Relaxed surfaces of Ca2NbO4 (Pbam)

Miller indices refer to the conventional cell with roughly a = 5.8 Å, b = 9.9 Å, c = 3.2 Å. A slab's termination, or an adsorbate's site, needn't be the most stable one. Unless it was free, the lattice is the bulk crystal's, which may come from another functional.

A (011) slab with H2O added as an adsorbate (24 Ca, 2 H, 12 Nb and 49 O atoms, net moment 2 μB), relaxed in r2SCAN with the first 24 atoms held:
87
Lattice="11.4396 0 0 -5.7198 10.1416 0 0 0 23.9538" pbc="T T F"
O -0.631 2.312 6.445
O 5.094 2.313 6.445
Ca -0.452 7.317 6.393
Ca 5.274 7.321 6.393
O 1.335 6.154 7.085
O 7.054 6.156 7.09
O -1.586 5.298 7.236
O 4.134 5.296 7.233
Nb -0.017 0.816 7.433
Nb 5.705 0.815 7.431
Ca 0.352 4.123 7.436
Ca 6.075 4.124 7.436
O 0.542 9.11 7.423
O 6.261 9.111 7.427
Ca 3.352 2.858 7.815
Ca 9.072 2.861 7.817
O -2.096 7.89 7.873
O 3.623 7.889 7.875
O 1.537 1.642 8.284
O 7.259 1.64 8.286
Nb -2.923 6.182 8.301
Nb 2.797 6.177 8.292
O 4.197 0.723 8.684
O 9.917 0.718 8.692
Ca -3.305 9.461 8.89
Ca 2.414 9.467 8.872
O 2.116 4.407 8.981
O 7.836 4.407 8.98
O -0.717 3.369 9.327
O 5.001 3.362 9.325
Ca -0.434 8.2 9.515
Ca 5.277 8.202 9.515
O 1.588 7.102 9.781
O 7.329 7.115 9.796
Nb 5.73 1.638 9.983
Nb 0.018 1.65 9.987
O -1.599 6.201 10.111
O 4.121 6.207 10.092
O 0.723 10.032 10.448
Ca 6.144 5.041 10.507
Ca 0.439 5.056 10.534
O -4.991 10.041 10.454
Ca 3.275 3.806 10.939
Ca 9.005 3.805 10.919
O -2.091 8.951 10.906
O 3.599 8.98 10.861
O 1.26 2.591 11.328
O 6.974 2.584 11.322
O 4.466 1.697 11.623
O 10.192 1.725 11.63
Nb -2.853 7.191 11.581
Nb 2.839 7.212 11.551
Ca 2.441 0.564 11.917
Ca 8.162 0.586 11.881
O 2.126 5.378 12.112
O 7.814 5.368 12.074
O -0.728 4.39 12.447
O 4.979 4.367 12.448
Ca -0.513 9.466 12.59
Ca 5.215 9.501 12.55
O -4.435 8.119 12.681
O 1.22 8.058 12.698
O 4.353 7.266 13.131
Nb 5.678 2.65 13.202
Nb -0.039 2.686 13.216
O -1.399 7.086 13.358
O 6.511 0.923 13.525
O 0.792 0.959 13.531
Ca 6.127 6.031 13.511
Ca 0.51 5.954 13.639
O -2.366 9.855 13.949
O 3.363 9.916 13.892
Ca -2.535 4.771 14.015
Nb -2.988 8.005 14.031
Nb 2.755 8.054 13.96
Ca 3.287 4.735 14.119
O 7.028 3.471 14.241
O 1.303 3.528 14.26
O 4.21 2.627 14.375
O -1.499 2.714 14.405
Ca 2.42 1.452 15.027
Ca 8.17 1.488 14.994
O 7.739 6.504 15.025
O 2.219 6.551 15.009
O 5.134 5.679 15.762
H 6.078 5.876 15.964
H 4.622 6.378 16.19

A (011) slab with H2O added as an adsorbate (24 Ca, 2 H, 12 Nb and 49 O atoms, net moment 4 μB), relaxed in r2SCAN with the first 24 atoms held:
87
Lattice="11.4396 0 0 -5.7198 10.1416 0 0 0 23.9538" pbc="T T F"
O -0.631 2.312 6.445
O 5.094 2.313 6.445
Ca -0.452 7.317 6.393
Ca 5.274 7.321 6.393
O 1.335 6.154 7.085
O 7.054 6.156 7.09
O -1.586 5.298 7.236
O 4.134 5.296 7.233
Nb -0.017 0.816 7.433
Nb 5.705 0.815 7.431
Ca 0.352 4.123 7.436
Ca 6.075 4.124 7.436
O 0.542 9.11 7.423
O 6.261 9.111 7.427
Ca 3.352 2.858 7.815
Ca 9.072 2.861 7.817
O -2.096 7.89 7.873
O 3.623 7.889 7.875
O 1.537 1.642 8.284
O 7.259 1.64 8.286
Nb -2.923 6.182 8.301
Nb 2.797 6.177 8.292
O 4.197 0.723 8.684
O 9.917 0.718 8.692
Ca -3.298 9.472 8.888
Ca 2.379 9.495 8.874
O 2.097 4.427 9.005
O 7.847 4.412 8.991
O -0.717 3.37 9.338
O 4.948 3.442 9.366
Ca -0.433 8.249 9.508
Ca 5.296 8.21 9.505
O 1.598 7.106 9.803
O 7.313 7.111 9.796
Nb 5.739 1.612 9.851
Nb 0.018 1.653 9.988
O -1.594 6.21 10.106
O 4.102 6.225 10.107
Ca 0.406 5.066 10.536
O -5.004 10.036 10.466
O 0.761 9.991 10.54
Ca 6.155 5.025 10.556
Ca 3.275 3.819 10.939
Ca 8.988 3.809 10.925
O 3.583 8.933 10.944
O -2.108 8.974 10.894
O 1.251 2.6 11.355
O 6.976 2.62 11.352
Nb 2.858 7.186 11.488
O 4.431 1.703 11.642
O 10.199 1.706 11.634
Nb -2.851 7.193 11.568
Ca 2.431 0.543 11.939
Ca 8.142 0.63 11.908
O 7.82 5.368 12.125
O 2.151 5.46 12.134
O -0.728 4.395 12.463
O 5.006 4.383 12.505
Ca -0.46 9.444 12.551
Ca 5.239 9.503 12.571
O -4.414 8.136 12.738
O 1.318 8.078 12.701
Nb 5.54 2.558 13.029
O 4.338 7.256 13.097
Nb -0.051 2.678 13.219
O -1.3 7.177 13.209
O 6.541 0.975 13.531
O 0.79 0.958 13.563
Ca 0.498 5.949 13.658
Ca 6.139 6.066 13.686
O -2.328 9.879 13.946
Ca -2.548 4.723 14.022
Nb -2.892 8.008 14
Nb 2.785 8.038 14.001
O 3.372 9.872 13.971
Ca 3.32 4.712 14.248
O 4.157 2.55 14.279
O 9.874 2.653 14.347
O 1.254 3.545 14.294
O 6.944 3.474 14.485
Ca 2.414 1.425 15.048
O -3.475 6.521 15.017
O 2.17 6.606 15.026
Ca 8.121 1.439 15.083
H 6.334 3.968 15.102
O 5.118 5.145 15.499
H 5.241 5.553 16.356

A (011) slab (24 Ca, 12 Nb and 48 O atoms, net moment 4 μB), relaxed in r2SCAN with the first 24 atoms held:
84
Lattice="11.4396 0 0 -5.7198 10.1416 0 0 0 23.9538" pbc="T T F"
O -0.631 2.312 6.445
O 5.094 2.313 6.445
Ca -0.452 7.317 6.393
Ca 5.274 7.321 6.393
O 1.335 6.154 7.085
O 7.054 6.156 7.09
O -1.586 5.298 7.236
O 4.134 5.296 7.233
Nb -0.017 0.816 7.433
Nb 5.705 0.815 7.431
Ca 0.352 4.123 7.436
Ca 6.075 4.124 7.436
O 0.542 9.11 7.423
O 6.261 9.111 7.427
Ca 3.352 2.858 7.815
Ca 9.072 2.861 7.817
O -2.096 7.89 7.873
O 3.623 7.889 7.875
O 1.537 1.642 8.284
O 7.259 1.64 8.286
Nb -2.923 6.182 8.301
Nb 2.797 6.177 8.292
O 4.197 0.723 8.684
O 9.917 0.718 8.692
Ca -3.295 9.476 8.88
Ca 2.377 9.503 8.867
O 2.1 4.429 9.003
O 7.851 4.415 8.989
O -0.72 3.367 9.34
O 4.955 3.444 9.349
Ca 5.3 8.218 9.505
Ca -0.43 8.253 9.507
O 1.606 7.109 9.818
O 7.315 7.118 9.791
Nb 5.733 1.613 9.875
Nb 0.021 1.651 9.987
O -1.587 6.218 10.107
O 4.105 6.239 10.104
Ca 6.147 5.022 10.521
Ca 0.41 5.054 10.535
O -4.999 10.039 10.47
O 0.776 9.981 10.543
Ca 3.301 3.769 10.922
Ca 8.982 3.797 10.926
O -2.11 8.974 10.885
O 3.605 8.92 10.979
O 1.252 2.608 11.342
O 6.983 2.609 11.34
Nb 2.863 7.18 11.483
Nb -2.851 7.203 11.557
O 4.456 1.72 11.657
O 10.206 1.702 11.653
Ca 2.469 0.582 11.914
Ca 8.133 0.624 11.912
O 2.142 5.449 12.123
O 7.825 5.379 12.085
O -0.73 4.394 12.46
O 4.967 4.412 12.457
Ca -0.471 9.483 12.547
Ca 5.255 9.514 12.589
O -4.447 8.096 12.714
O 1.306 8.057 12.727
Nb 5.67 2.647 13.134
Nb -0.045 2.674 13.214
O -1.333 7.163 13.235
O 4.331 7.175 13.19
O 6.52 0.938 13.547
O 0.814 0.968 13.556
Ca 6.2 5.987 13.586
Ca 0.476 5.964 13.656
O -2.346 9.88 13.938
Ca -2.535 4.726 14.018
Ca 3.242 4.713 14.046
Nb -2.928 8.013 13.99
Nb 2.78 8.035 14.009
O 3.376 9.862 13.986
O 7.004 3.505 14.22
O 1.285 3.561 14.253
O 4.214 2.681 14.368
O 9.925 2.671 14.39
Ca 2.48 1.473 15.021
Ca 8.108 1.503 15.037
O -3.563 6.516 14.989
O 2.214 6.551 15.016

A (011) slab with NH3 added as an adsorbate (24 Ca, 3 H, 1 N, 12 Nb and 48 O atoms, net moment 2 μB), relaxed in r2SCAN with the first 24 atoms held:
88
Lattice="11.4396 0 0 -5.7198 10.1416 0 0 0 23.9538" pbc="T T F"
O -0.631 2.312 6.445
O 5.094 2.313 6.445
Ca -0.452 7.317 6.393
Ca 5.274 7.321 6.393
O 1.335 6.154 7.085
O 7.054 6.156 7.09
O -1.586 5.298 7.236
O 4.134 5.296 7.233
Nb -0.017 0.816 7.433
Nb 5.705 0.815 7.431
Ca 0.352 4.123 7.436
Ca 6.075 4.124 7.436
O 0.542 9.11 7.423
O 6.261 9.111 7.427
Ca 3.352 2.858 7.815
Ca 9.072 2.861 7.817
O -2.096 7.89 7.873
O 3.623 7.889 7.875
O 1.537 1.642 8.284
O 7.259 1.64 8.286
Nb -2.923 6.182 8.301
Nb 2.797 6.177 8.292
O 4.197 0.723 8.684
O 9.917 0.718 8.692
Ca -3.307 9.463 8.877
Ca 2.414 9.462 8.874
O 2.117 4.406 8.978
O 7.834 4.414 8.984
O -0.72 3.366 9.323
O 5.003 3.372 9.329
Ca -0.434 8.192 9.508
Ca 5.28 8.197 9.517
O 1.589 7.104 9.77
O 7.332 7.111 9.816
Nb 0.01 1.644 9.984
Nb 5.745 1.657 9.975
O -1.609 6.204 10.119
O 4.124 6.196 10.087
O -4.982 10.039 10.448
O 0.717 10.034 10.437
Ca 0.441 5.05 10.516
Ca 6.143 5.061 10.556
Ca 3.285 3.833 10.949
Ca 9.002 3.808 10.908
O -2.102 8.93 10.901
O 3.606 8.976 10.859
O 1.26 2.599 11.32
O 6.999 2.586 11.303
Nb 2.85 7.199 11.547
O 4.488 1.712 11.618
O 10.188 1.706 11.619
Nb -2.861 7.204 11.606
Ca 2.462 0.607 11.868
Ca 8.165 0.568 11.877
O 2.106 5.382 12.094
O 7.821 5.406 12.118
O -0.72 4.368 12.424
O 4.991 4.36 12.473
Ca -0.479 9.481 12.537
Ca 5.214 9.494 12.562
O -4.451 8.115 12.722
O 1.243 8.078 12.674
O 4.367 7.227 13.101
Nb -0.008 2.677 13.198
Nb 5.658 2.65 13.211
O -1.47 7.049 13.344
O 0.82 0.945 13.485
O 6.524 0.922 13.516
Ca 0.481 6.007 13.579
Ca 6.095 5.963 13.734
O -2.29 9.907 13.854
O 3.356 9.897 13.931
Ca -2.472 4.719 13.966
Nb 2.786 8.017 13.954
Nb -3.015 8.145 14.022
O 7.051 3.458 14.238
Ca 3.261 4.73 14.228
O 1.289 3.489 14.29
O 4.211 2.569 14.378
O -1.484 2.683 14.386
Ca 8.167 1.512 14.941
Ca 2.402 1.402 15.03
O 2.087 6.603 14.995
O -3.431 6.417 15.17
N 4.986 5.467 15.72
H 7.431 6.481 15.941
H 5.429 4.734 16.268
H 4.543 6.076 16.404

A (011) slab with NH3 added as an adsorbate (24 Ca, 3 H, 1 N, 12 Nb and 48 O atoms, net moment 2 μB), relaxed in r2SCAN with the first 24 atoms held:
88
Lattice="11.4396 0 0 -5.7198 10.1416 0 0 0 23.9538" pbc="T T F"
O -0.631 2.312 6.445
O 5.094 2.313 6.445
Ca -0.452 7.317 6.393
Ca 5.274 7.321 6.393
O 1.335 6.154 7.085
O 7.054 6.156 7.09
O -1.586 5.298 7.236
O 4.134 5.296 7.233
Nb -0.017 0.816 7.433
Nb 5.705 0.815 7.431
Ca 0.352 4.123 7.436
Ca 6.075 4.124 7.436
O 0.542 9.11 7.423
O 6.261 9.111 7.427
Ca 3.352 2.858 7.815
Ca 9.072 2.861 7.817
O -2.096 7.89 7.873
O 3.623 7.889 7.875
O 1.537 1.642 8.284
O 7.259 1.64 8.286
Nb -2.923 6.182 8.301
Nb 2.797 6.177 8.292
O 4.197 0.723 8.684
O 9.917 0.718 8.692
Ca -3.305 9.463 8.888
Ca 2.414 9.464 8.877
O 2.115 4.406 8.979
O 7.835 4.408 8.981
O -0.718 3.365 9.328
O 5.002 3.362 9.327
Ca -0.437 8.201 9.514
Ca 5.28 8.202 9.512
O 1.592 7.107 9.781
O 7.323 7.113 9.793
Nb 0.016 1.645 9.987
Nb 5.734 1.641 9.983
O -1.602 6.202 10.106
O 4.12 6.206 10.092
O 0.725 10.033 10.45
Ca 0.433 5.055 10.525
Ca 6.145 5.053 10.521
O -4.991 10.037 10.456
Ca 3.275 3.802 10.928
Ca 8.999 3.802 10.92
O -2.097 8.957 10.898
O 3.611 8.975 10.873
O 1.261 2.583 11.33
O 6.98 2.58 11.325
O 4.469 1.701 11.629
O 10.192 1.715 11.631
Nb -2.861 7.192 11.574
Nb 2.849 7.208 11.552
Ca 2.441 0.565 11.916
Ca 8.164 0.574 11.897
O 2.114 5.375 12.092
O 7.814 5.367 12.09
O -0.733 4.383 12.444
O 4.985 4.367 12.44
Ca -0.508 9.47 12.58
Ca 5.218 9.485 12.562
O -4.443 8.104 12.698
O 1.245 8.079 12.688
Nb -0.04 2.675 13.212
Nb 5.678 2.654 13.199
O 4.357 7.216 13.174
O -1.375 7.124 13.294
O 0.79 0.949 13.54
O 6.513 0.931 13.527
Ca 0.497 5.962 13.614
Ca 6.145 5.986 13.603
O -2.358 9.871 13.947
O 3.368 9.897 13.925
Ca -2.519 4.759 14.014
Nb -2.966 8.012 14.01
Nb 2.76 8.034 13.971
Ca 3.267 4.76 14.063
O 1.304 3.523 14.246
O 7.023 3.485 14.25
O -1.501 2.701 14.399
O 4.223 2.658 14.393
Ca 2.437 1.476 15.025
Ca 8.162 1.488 15.006
O -3.612 6.519 15.024
O 2.169 6.545 15.003
N 5.129 5.337 15.924
H 5.231 4.354 16.169
H 6.029 5.767 16.154
H 4.443 5.748 16.551

A (011) slab (24 Ca, 12 Nb and 48 O atoms), relaxed in r2SCAN with the first 24 atoms held:
84
Lattice="11.4396 0 0 -5.7198 10.1416 0 0 0 23.9538" pbc="T T F"
O -0.631 2.312 6.445
O 5.094 2.313 6.445
Ca -0.452 7.317 6.393
Ca 5.274 7.321 6.393
O 1.335 6.154 7.085
O 7.054 6.156 7.09
O -1.586 5.298 7.236
O 4.134 5.296 7.233
Nb -0.017 0.816 7.433
Nb 5.705 0.815 7.431
Ca 0.352 4.123 7.436
Ca 6.075 4.124 7.436
O 0.542 9.11 7.423
O 6.261 9.111 7.427
Ca 3.352 2.858 7.815
Ca 9.072 2.861 7.817
O -2.096 7.89 7.873
O 3.623 7.889 7.875
O 1.537 1.642 8.284
O 7.259 1.64 8.286
Nb -2.923 6.182 8.301
Nb 2.797 6.177 8.292
O 4.197 0.723 8.684
O 9.917 0.718 8.692
Ca -3.304 9.464 8.886
Ca 2.415 9.461 8.885
O 2.114 4.406 8.977
O 7.835 4.407 8.981
O -0.719 3.364 9.327
O 5.002 3.364 9.325
Ca -0.435 8.2 9.514
Ca 5.283 8.201 9.514
O 1.601 7.108 9.785
O 7.321 7.111 9.788
Nb 0.015 1.642 9.987
Nb 5.734 1.642 9.985
O -1.599 6.203 10.1
O 4.119 6.201 10.098
Ca 0.427 5.05 10.524
Ca 6.146 5.052 10.524
O -4.992 10.035 10.456
O 0.727 10.035 10.454
Ca 3.276 3.801 10.916
Ca 8.994 3.799 10.92
O -2.099 8.965 10.89
O 3.62 8.964 10.889
O 1.255 2.584 11.328
O 6.974 2.584 11.329
O 4.465 1.713 11.624
O 10.184 1.713 11.627
Nb -2.858 7.198 11.568
Nb 2.859 7.198 11.564
Ca 2.442 0.572 11.912
Ca 8.16 0.569 11.91
O 2.099 5.365 12.088
O 7.819 5.367 12.09
O -0.744 4.38 12.449
O 4.976 4.38 12.445
Ca -0.503 9.468 12.579
Ca 5.217 9.467 12.578
O -4.451 8.084 12.692
O 1.267 8.083 12.691
Nb -0.06 2.661 13.208
Nb 5.663 2.663 13.204
O 4.361 7.167 13.242
O -1.362 7.162 13.253
O 0.783 0.942 13.533
O 6.503 0.942 13.531
Ca 0.471 5.974 13.605
Ca 6.19 5.975 13.604
O -2.359 9.885 13.935
O 3.361 9.885 13.931
Ca -2.521 4.737 14.027
Ca 3.198 4.735 14.019
Nb -2.96 8.02 14
Nb 2.761 8.019 13.996
O 1.277 3.51 14.25
O 6.996 3.511 14.251
O 4.195 2.677 14.385
O 9.913 2.677 14.389
Ca 2.424 1.468 15.025
Ca 8.142 1.465 15.025
O -3.576 6.518 14.996
O 2.15 6.515 14.994

A (011) slab with CO added as an adsorbate (1 C, 24 Ca, 12 Nb and 49 O atoms, net moment 4 μB), relaxed in r2SCAN with the first 24 atoms held:
86
Lattice="11.4396 0 0 -5.7198 10.1416 0 0 0 23.9538" pbc="T T F"
O -0.631 2.312 6.445
O 5.094 2.313 6.445
Ca -0.452 7.317 6.393
Ca 5.274 7.321 6.393
O 1.335 6.154 7.085
O 7.054 6.156 7.09
O -1.586 5.298 7.236
O 4.134 5.296 7.233
Nb -0.017 0.816 7.433
Nb 5.705 0.815 7.431
Ca 0.352 4.123 7.436
Ca 6.075 4.124 7.436
O 0.542 9.11 7.423
O 6.261 9.111 7.427
Ca 3.352 2.858 7.815
Ca 9.072 2.861 7.817
O -2.096 7.89 7.873
O 3.623 7.889 7.875
O 1.537 1.642 8.284
O 7.259 1.64 8.286
Nb -2.923 6.182 8.301
Nb 2.797 6.177 8.292
O 4.197 0.723 8.684
O 9.917 0.718 8.692
Ca -3.311 9.482 8.859
Ca 2.423 9.467 8.89
O 2.12 4.41 8.986
O 7.836 4.409 8.983
O -0.718 3.37 9.325
O 4.999 3.365 9.329
Ca -0.421 8.202 9.494
Ca 5.287 8.201 9.527
O 1.595 7.104 9.792
O 7.334 7.1 9.77
Nb 0.008 1.642 10
Nb 5.737 1.646 9.989
O -1.636 6.223 10.106
O 4.125 6.2 10.107
O -4.989 10.04 10.445
Ca 0.432 5.038 10.545
Ca 6.135 5.032 10.542
O 0.723 10.032 10.451
Ca 3.27 3.796 10.938
Ca 9.002 3.778 10.92
O -2.133 8.914 10.857
O 3.626 8.961 10.9
O 1.246 2.6 11.332
O 6.976 2.591 11.317
O 4.464 1.716 11.623
O 10.167 1.726 11.608
Nb -2.864 7.213 11.559
Nb 2.862 7.188 11.562
Ca 2.437 0.536 11.948
Ca 8.175 0.563 11.914
O 2.084 5.374 12.113
O 7.849 5.411 12.057
O -0.748 4.392 12.452
O 4.987 4.398 12.488
O -4.327 8.007 12.466
Ca 5.281 9.411 12.621
Ca -0.517 9.452 12.564
O 1.255 8.072 12.714
O -1.553 7.169 12.958
Nb -0.04 2.677 13.225
Nb 5.637 2.667 13.229
O 4.395 7.217 13.237
O 0.768 0.95 13.502
O 6.506 0.942 13.524
Ca 0.373 6.077 13.619
Ca 6.272 6.11 13.615
O -2.307 9.828 13.821
Ca -2.519 4.733 14.021
Nb 2.771 8.009 13.986
O 3.357 9.878 13.97
Ca 3.16 4.703 14.055
O 1.243 3.527 14.281
O 7.011 3.485 14.258
O 4.186 2.64 14.403
O 9.911 2.673 14.393
Nb -2.71 8.215 14.896
Ca 8.136 1.508 14.975
O -3.485 6.456 15
O 2.145 6.52 14.981
Ca 2.405 1.27 15.102
C -3.424 9.277 16.402
O 1.95 0.083 17.112

A (011) slab with CO added as an adsorbate (1 C, 24 Ca, 12 Nb and 49 O atoms, net moment 2 μB), relaxed in r2SCAN with the first 24 atoms held:
86
Lattice="11.4396 0 0 -5.7198 10.1416 0 0 0 23.9538" pbc="T T F"
O -0.631 2.312 6.445
O 5.094 2.313 6.445
Ca -0.452 7.317 6.393
Ca 5.274 7.321 6.393
O 1.335 6.154 7.085
O 7.054 6.156 7.09
O -1.586 5.298 7.236
O 4.134 5.296 7.233
Nb -0.017 0.816 7.433
Nb 5.705 0.815 7.431
Ca 0.352 4.123 7.436
Ca 6.075 4.124 7.436
O 0.542 9.11 7.423
O 6.261 9.111 7.427
Ca 3.352 2.858 7.815
Ca 9.072 2.861 7.817
O -2.096 7.89 7.873
O 3.623 7.889 7.875
O 1.537 1.642 8.284
O 7.259 1.64 8.286
Nb -2.923 6.182 8.301
Nb 2.797 6.177 8.292
O 4.197 0.723 8.684
O 9.917 0.718 8.692
Ca -3.301 9.488 8.843
Ca 2.419 9.473 8.875
O 2.121 4.413 9.002
O 7.827 4.403 8.985
O -0.711 3.361 9.341
O 4.998 3.361 9.344
Ca -0.421 8.186 9.496
Ca 5.318 8.224 9.515
O 1.626 7.106 9.794
O 7.305 7.102 9.773
Nb 0.009 1.627 10.01
Nb 5.738 1.645 10.003
O -1.622 6.195 10.033
O 4.108 6.224 10.084
O -4.989 10.03 10.402
O 0.742 10.027 10.445
Ca 0.406 5.07 10.547
Ca 6.146 5.06 10.538
O -2.128 8.938 10.837
Ca 8.998 3.78 10.927
O 3.635 8.916 10.901
Ca 3.268 3.713 10.959
O 6.987 2.586 11.341
O 1.26 2.54 11.364
Nb -2.845 7.234 11.532
O 4.475 1.69 11.644
Nb 2.959 7.174 11.556
O 10.184 1.69 11.654
Ca 2.366 0.411 11.958
Ca 8.188 0.496 11.962
O 2.154 5.413 12.064
O 7.874 5.441 12.083
O -0.728 4.336 12.462
O 5.046 4.396 12.455
Ca -0.395 9.484 12.523
O -4.366 8.096 12.593
O 1.574 8.064 12.593
O -1.201 7.061 12.665
Ca 5.151 9.336 12.799
O 4.29 7.074 12.887
Nb -0.011 2.648 13.222
Nb 5.723 2.695 13.232
O 6.524 0.954 13.547
O 0.757 0.909 13.594
Ca 0.525 6.019 13.627
Ca 6.319 6.207 13.587
O -2.359 9.907 13.898
Ca 3.316 4.861 14.012
O 3.184 9.761 14.002
Ca -2.461 4.67 14.051
Nb -2.268 7.949 14.147
O 1.377 3.52 14.196
O 7.076 3.495 14.276
O 4.275 2.767 14.439
O -1.444 2.642 14.456
Nb 1.842 8.392 14.772
Ca 2.521 1.512 14.921
O -3.31 6.542 14.939
C -0.264 8.158 14.875
Ca 8.194 1.433 15.062
O 2.381 6.639 15.057
O 0.311 8.748 15.984

A (011) slab with CO added as an adsorbate (1 C, 24 Ca, 12 Nb and 49 O atoms), relaxed in r2SCAN with the first 24 atoms held:
86
Lattice="11.4396 0 0 -5.7198 10.1416 0 0 0 23.9538" pbc="T T F"
O -0.631 2.312 6.445
O 5.094 2.313 6.445
Ca -0.452 7.317 6.393
Ca 5.274 7.321 6.393
O 1.335 6.154 7.085
O 7.054 6.156 7.09
O -1.586 5.298 7.236
O 4.134 5.296 7.233
Nb -0.017 0.816 7.433
Nb 5.705 0.815 7.431
Ca 0.352 4.123 7.436
Ca 6.075 4.124 7.436
O 0.542 9.11 7.423
O 6.261 9.111 7.427
Ca 3.352 2.858 7.815
Ca 9.072 2.861 7.817
O -2.096 7.89 7.873
O 3.623 7.889 7.875
O 1.537 1.642 8.284
O 7.259 1.64 8.286
Nb -2.923 6.182 8.301
Nb 2.797 6.177 8.292
O 4.197 0.723 8.684
O 9.917 0.718 8.692
Ca -3.307 9.488 8.846
Ca 2.415 9.467 8.874
O 2.12 4.408 8.994
O 7.837 4.411 8.986
O -0.718 3.375 9.333
O 4.993 3.375 9.326
Ca -0.407 8.203 9.516
Ca 5.294 8.203 9.543
O 1.624 7.087 9.779
O 7.323 7.097 9.754
Nb 0.007 1.642 10.002
Nb 5.723 1.654 9.99
O -1.643 6.217 10.105
O 4.131 6.213 10.126
O -5.005 10.039 10.422
O 0.743 10.053 10.428
Ca 0.425 5.048 10.544
Ca 6.133 5.044 10.564
O -2.138 8.935 10.829
Ca 3.273 3.752 10.933
Ca 8.994 3.81 10.927
O 3.576 8.912 10.95
O 6.963 2.634 11.312
O 1.237 2.581 11.355
Nb -2.882 7.235 11.53
O 4.442 1.718 11.608
O 10.162 1.716 11.616
Nb 2.891 7.168 11.603
Ca 8.17 0.601 11.893
Ca 2.396 0.459 11.959
O 2.13 5.398 12.083
O 7.826 5.445 12.102
O 1.227 7.968 12.441
O -4.343 8.061 12.41
O -0.763 4.378 12.463
O 5.012 4.421 12.488
Ca -0.485 9.46 12.568
Ca 5.179 9.372 12.71
O -1.559 7.221 12.904
O 4.305 7.24 13.133
Nb -0.058 2.648 13.231
Nb 5.673 2.707 13.217
O 6.536 0.992 13.449
O 0.754 0.915 13.549
Ca 0.359 5.999 13.649
Ca 6.325 6.316 13.688
O -2.341 9.779 13.879
Ca -2.537 4.729 14.045
Ca 3.233 4.686 14.017
O 3.256 9.807 13.99
Nb 2.323 8.078 14.138
O 1.249 3.516 14.253
O 6.997 3.501 14.326
O 4.196 2.61 14.374
O 9.885 2.622 14.385
Nb -1.912 8.168 14.911
C 0.139 8.264 14.942
Ca 2.462 1.282 15.039
Ca 8.077 1.434 15.005
O 2.339 6.405 14.973
O -3.149 6.639 15.016
O -0.451 8.688 16.127

A (011) slab with CO added as an adsorbate (1 C, 24 Ca, 12 Nb and 49 O atoms), relaxed in r2SCAN with the first 24 atoms held:
86
Lattice="11.4396 0 0 -5.7198 10.1416 0 0 0 23.9538" pbc="T T F"
O -0.631 2.312 6.445
O 5.094 2.313 6.445
Ca -0.452 7.317 6.393
Ca 5.274 7.321 6.393
O 1.335 6.154 7.085
O 7.054 6.156 7.09
O -1.586 5.298 7.236
O 4.134 5.296 7.233
Nb -0.017 0.816 7.433
Nb 5.705 0.815 7.431
Ca 0.352 4.123 7.436
Ca 6.075 4.124 7.436
O 0.542 9.11 7.423
O 6.261 9.111 7.427
Ca 3.352 2.858 7.815
Ca 9.072 2.861 7.817
O -2.096 7.89 7.873
O 3.623 7.889 7.875
O 1.537 1.642 8.284
O 7.259 1.64 8.286
Nb -2.923 6.182 8.301
Nb 2.797 6.177 8.292
O 4.197 0.723 8.684
O 9.917 0.718 8.692
Ca -3.291 9.467 8.899
Ca 2.405 9.476 8.86
O 2.117 4.419 8.987
O 7.843 4.409 8.973
O -0.713 3.364 9.331
O 4.993 3.375 9.305
Ca 5.306 8.226 9.497
Ca -0.431 8.215 9.559
O 1.619 7.099 9.792
O 7.316 7.11 9.794
Nb 0.034 1.648 9.999
Nb 5.727 1.637 9.988
O -1.601 6.191 10.112
O 4.095 6.236 10.128
O 0.753 10.052 10.439
Ca 6.162 5.013 10.517
O -4.991 10.028 10.459
Ca 0.41 5.04 10.557
Ca 3.262 3.747 10.909
Ca 9.001 3.818 10.921
O -2.08 8.948 10.942
O 3.578 8.907 10.891
O 1.269 2.574 11.317
O 6.963 2.654 11.266
Nb 2.922 7.157 11.541
O 10.197 1.722 11.629
O 4.418 1.758 11.565
Nb -2.86 7.184 11.581
Ca 2.47 0.543 11.937
Ca 8.194 0.601 11.896
O 2.11 5.411 12.067
O 7.793 5.364 12.103
O 4.947 4.412 12.399
O -0.759 4.356 12.497
O 1.372 7.985 12.55
Ca 5.202 9.436 12.594
O -4.467 8.058 12.727
Ca -0.39 9.35 12.824
O 4.178 7.171 13.002
Nb 5.645 2.698 13.167
O 6.514 1.021 13.329
Nb -0.138 2.631 13.269
O -1.366 7.099 13.253
O 0.776 0.93 13.556
Ca 6.096 6.033 13.566
Ca 0.489 5.938 13.731
O 3.475 9.897 13.88
Ca 3.19 4.7 13.996
Nb -2.95 7.961 14.013
O -2.398 9.834 14.004
Ca -2.612 4.675 14.06
O 4.15 2.639 14.325
O 1.236 3.488 14.279
O 6.882 3.568 14.269
O 9.857 2.628 14.439
Nb 2.404 8.257 14.351
Ca 2.425 1.488 14.987
O 2.296 6.384 14.986
O -3.661 6.499 15.005
Ca 7.942 1.184 15.079
C 1.118 9.2 15.441
O 0.537 10.067 16.151
